Relaxed point defects in Al2GeC (P63/mmc)

Each is one defect in a periodic cell, named by the atoms that it adds and removes. Nearby atoms may have rearranged, and its site needn't be the most stable one. Unless it was free, the lattice is the bulk crystal's, which may come from another functional.

One Ge vacancy (Al36C18Ge17), relaxed in r2SCAN:
71
Lattice="-9.2513 0 0 4.6256 -8.0118 0 0 0 12.7274" pbc="T T T"
C -4.626 -8.003 0.015
C -6.16 -5.346 0.015
C -3.092 -5.346 0.015
C 0 -5.343 0.02
C -7.708 -2.67 0.02
C -4.626 -2.659 0.004
C -1.544 -2.67 0.02
C -6.157 -0.006 0.004
C -3.094 -0.006 0.004
Al -3.043 -7.145 1.003
Al 3.043 -7.145 1.003
Al -4.626 -4.403 1.003
Al 0 -7.111 1.086
Al -1.541 -4.451 1.06
Al 1.541 -4.451 1.06
Al -6.176 -1.786 1.086
Al -3.075 -1.786 1.086
Al 0 -1.781 1.06
Ge -1.773 -6.205 3.182
Ge 1.773 -6.205 3.182
Ge -6.075 -3.774 3.182
Ge -3.176 -3.774 3.182
Ge 0 -3.561 3.182
Ge -4.626 -0.89 3.182
Ge -7.848 -0.704 3.182
Ge -1.403 -0.704 3.182
Al 0 -7.111 5.278
Al -1.541 -4.451 5.304
Al 1.541 -4.451 5.304
Al -6.176 -1.786 5.278
Al -3.075 -1.786 5.278
Al 0 -1.781 5.304
Al -3.043 -7.145 5.361
Al 3.043 -7.145 5.361
Al -4.626 -4.403 5.361
C -4.626 -8.003 6.349
C -6.16 -5.346 6.349
C -3.092 -5.346 6.349
C 0 -5.343 6.344
C -7.708 -2.67 6.344
C -1.544 -2.67 6.344
C -4.626 -2.659 6.359
C -6.157 -0.006 6.359
C -3.094 -0.006 6.359
Al -4.626 -6.231 7.393
Al -1.528 -6.233 7.393
Al 1.528 -6.233 7.393
Al 0 -3.561 7.378
Al -6.173 -3.548 7.393
Al -3.078 -3.548 7.393
Al -7.701 -0.902 7.393
Al -4.626 -0.89 7.368
Al -1.55 -0.902 7.393
Ge -3.077 -7.126 9.546
Ge 0 -7.146 9.546
Ge 3.077 -7.126 9.546
Ge -1.555 -4.458 9.546
Ge 1.555 -4.458 9.546
Ge -4.626 -4.443 9.546
Ge -6.147 -1.768 9.546
Ge -3.105 -1.768 9.546
Ge 0 -1.766 9.546
Al -4.626 -6.231 11.698
Al -1.528 -6.233 11.698
Al 1.528 -6.233 11.698
Al 0 -3.561 11.713
Al -6.173 -3.548 11.698
Al -3.078 -3.548 11.698
Al -7.701 -0.902 11.698
Al -4.626 -0.89 11.723
Al -1.55 -0.902 11.698
